Relaxed structures: Fm-3m NdSe(100) on P63/mmc Mg(0001)

7 cells of NdSe(100) on 15 of Mg(0001), with [01-3] along [1-210]; the film is strained by +3.6% and −0.3% in the plane and −0.2% along its normal. The learned potential PET-MAD placed the film on the substrate, for up to three pairs of terminations. DFT then relaxed up to 6 Å on each side of the interface, with the rest of the substrate held and the rest of the film rigid, and the same atoms of each slab alone.

The interface (75 Mg, 28 Nd and 28 Se atoms), relaxed in r2SCAN+rVV10:
131
Lattice="-4.7126 -8.1625 0 10.9962 -8.1625 0 0 0 36" pbc="T T F"
Mg 3.142 -12.697 6.528
Mg 6.284 -12.697 6.528
Mg -1.571 -9.976 6.528
Mg 1.571 -9.976 6.528
Mg 4.713 -9.976 6.528
Mg 7.855 -9.976 6.528
Mg -3.142 -7.255 6.528
Mg 0 -7.255 6.528
Mg 3.142 -7.255 6.528
Mg 6.284 -7.255 6.528
Mg 9.425 -7.255 6.528
Mg -1.571 -4.534 6.528
Mg 1.571 -4.534 6.528
Mg 4.713 -4.534 6.528
Mg 0 -1.814 6.528
Mg 6.285 -14.512 9.144
Mg 1.572 -11.791 9.144
Mg 4.714 -11.791 9.144
Mg 7.856 -11.791 9.144
Mg -3.14 -9.07 9.144
Mg 0.001 -9.07 9.144
Mg 3.143 -9.07 9.144
Mg 6.285 -9.07 9.144
Mg 9.427 -9.07 9.144
Mg -1.57 -6.35 9.144
Mg 1.572 -6.35 9.144
Mg 4.714 -6.35 9.144
Mg 7.856 -6.35 9.144
Mg 0.001 -3.629 9.144
Mg 3.143 -3.629 9.144
Mg 3.142 -12.697 11.741
Mg 6.284 -12.697 11.741
Mg -1.571 -9.976 11.741
Mg 1.571 -9.976 11.741
Mg 4.713 -9.976 11.741
Mg 7.854 -9.976 11.741
Mg -3.142 -7.256 11.741
Mg 0 -7.256 11.741
Mg 3.142 -7.256 11.741
Mg 6.284 -7.256 11.741
Mg 9.425 -7.256 11.741
Mg -1.571 -4.535 11.741
Mg 1.571 -4.535 11.741
Mg 4.713 -4.535 11.741
Mg 0 -1.814 11.741
Mg 1.55 -11.824 14.287
Mg 7.845 -11.797 14.341
Mg -0.043 -9.073 14.286
Mg 3.176 -9.052 14.341
Mg 9.419 -9.057 14.323
Mg 1.588 -6.379 14.348
Mg 7.866 -6.357 14.322
Mg -1.589 -6.347 14.331
Mg -0.021 -3.651 14.342
Mg 6.284 -14.513 14.401
Mg 4.713 -11.758 14.384
Mg -3.123 -9.072 14.373
Mg 6.262 -9.069 14.364
Mg 4.691 -6.333 14.408
Mg 3.149 -3.61 14.4
Mg 1.525 -9.999 16.666
Mg 3.107 -12.69 16.841
Mg -0.023 -7.283 16.843
Mg 0 -1.843 16.828
Mg 7.847 -10 16.894
Mg 6.283 -7.261 16.913
Mg 1.543 -4.556 16.861
Mg 6.24 -12.706 17.02
Mg -3.149 -7.27 17.043
Mg 9.442 -7.272 16.997
Mg -1.602 -4.546 17.048
Mg 3.113 -7.263 17.163
Mg 4.708 -4.526 17.227
Mg 4.678 -10.006 17.306
Mg -1.581 -9.968 17.4
Nd 1.477 -10.107 19.892
Nd 3.968 -13.617 19.989
Nd -1.039 -6.588 20.022
Nd 0.093 -0.74 20.004
Nd 7.541 -11.296 20.059
Nd 5.063 -7.751 20.097
Nd 2.585 -4.28 20.075
Se 6.966 -14.182 20.238
Se 4.499 -10.672 20.245
Se 8.083 -8.357 20.25
Se -1.564 -9.527 20.253
Se 2.025 -7.197 20.261
Se 5.619 -4.838 20.253
Se -0.444 -3.686 20.252
Se 3.933 -13.591 23.088
Se 7.518 -11.262 23.111
Se 1.465 -10.098 23.058
Se 5.067 -7.762 23.121
Se -1.003 -6.609 23.099
Se 2.577 -4.276 23.114
Se 0.124 -0.778 23.092
Nd 6.964 -14.182 23.17
Nd 4.492 -10.674 23.189
Nd -1.562 -9.526 23.195
Nd 8.095 -8.349 23.18
Nd 2.032 -7.19 23.193
Nd 5.611 -4.845 23.191
Nd -0.452 -3.691 23.179
Se 6.96 -14.18 26.102
Nd 3.934 -13.597 26.142
Nd 7.524 -11.265 26.142
Se 4.492 -10.681 26.102
Nd 1.465 -10.099 26.142
Se -1.567 -9.515 26.102
Se 8.082 -8.349 26.102
Nd 5.056 -7.767 26.142
Se 2.023 -7.183 26.102
Nd -1.003 -6.601 26.142
Se 5.614 -4.851 26.102
Nd 2.587 -4.269 26.142
Se -0.445 -3.685 26.102
Nd 0.119 -0.771 26.142
Nd 6.959 -14.176 29.004
Nd 4.491 -10.678 29.004
Nd -1.569 -9.512 29.004
Nd 8.081 -8.346 29.004
Nd 2.022 -7.179 29.004
Nd 5.613 -4.847 29.004
Nd -0.447 -3.681 29.004
Se 3.93 -13.592 29.308
Se 7.521 -11.26 29.308
Se 1.462 -10.094 29.308
Se 5.052 -7.762 29.308
Se -1.007 -6.596 29.308
Se 2.584 -4.264 29.308
Se 0.115 -0.766 29.308

The strained slab of Fm-3m NdSe(100) alone (28 Nd and 28 Se atoms), relaxed in r2SCAN+rVV10:
56
Lattice="-4.7126 -8.1625 0 10.9962 -8.1625 0 0 0 22.4" pbc="T T F"
Se 6.962 -14.179 6.619
Se 4.493 -10.681 6.619
Se -1.566 -9.515 6.62
Se 8.084 -8.349 6.619
Se 2.024 -7.183 6.62
Se 5.615 -4.851 6.62
Se -0.444 -3.684 6.62
Nd 3.932 -13.596 6.974
Nd 7.522 -11.264 6.974
Nd 1.463 -10.098 6.974
Nd 5.054 -7.766 6.974
Nd -1.005 -6.6 6.974
Nd 2.586 -4.268 6.974
Nd 0.117 -0.769 6.974
Nd 6.961 -14.18 9.673
Nd 4.494 -10.682 9.673
Nd -1.566 -9.516 9.673
Nd 8.083 -8.35 9.673
Nd 2.025 -7.184 9.673
Nd 5.615 -4.852 9.673
Nd -0.444 -3.686 9.673
Se 3.932 -13.597 9.809
Se 7.524 -11.265 9.809
Se 1.464 -10.099 9.809
Se 5.054 -7.767 9.809
Se -1.005 -6.601 9.809
Se 2.586 -4.269 9.809
Se 0.117 -0.77 9.809
Se 6.962 -14.181 12.693
Nd 3.935 -13.599 12.733
Nd 7.526 -11.267 12.733
Se 4.493 -10.683 12.693
Nd 1.466 -10.101 12.733
Se -1.566 -9.517 12.693
Se 8.084 -8.351 12.693
Nd 5.057 -7.769 12.733
Se 2.025 -7.185 12.693
Nd -1.002 -6.603 12.733
Se 5.615 -4.853 12.693
Nd 2.588 -4.271 12.733
Se -0.444 -3.687 12.693
Nd 0.12 -0.772 12.733
Nd 6.96 -14.178 15.595
Nd 4.492 -10.68 15.595
Nd -1.567 -9.514 15.595
Nd 8.082 -8.347 15.595
Nd 2.023 -7.181 15.595
Nd 5.614 -4.849 15.595
Nd -0.445 -3.683 15.595
Se 3.932 -13.594 15.899
Se 7.522 -11.262 15.899
Se 1.463 -10.096 15.899
Se 5.054 -7.764 15.899
Se -1.005 -6.598 15.899
Se 2.585 -4.266 15.899
Se 0.117 -0.767 15.899
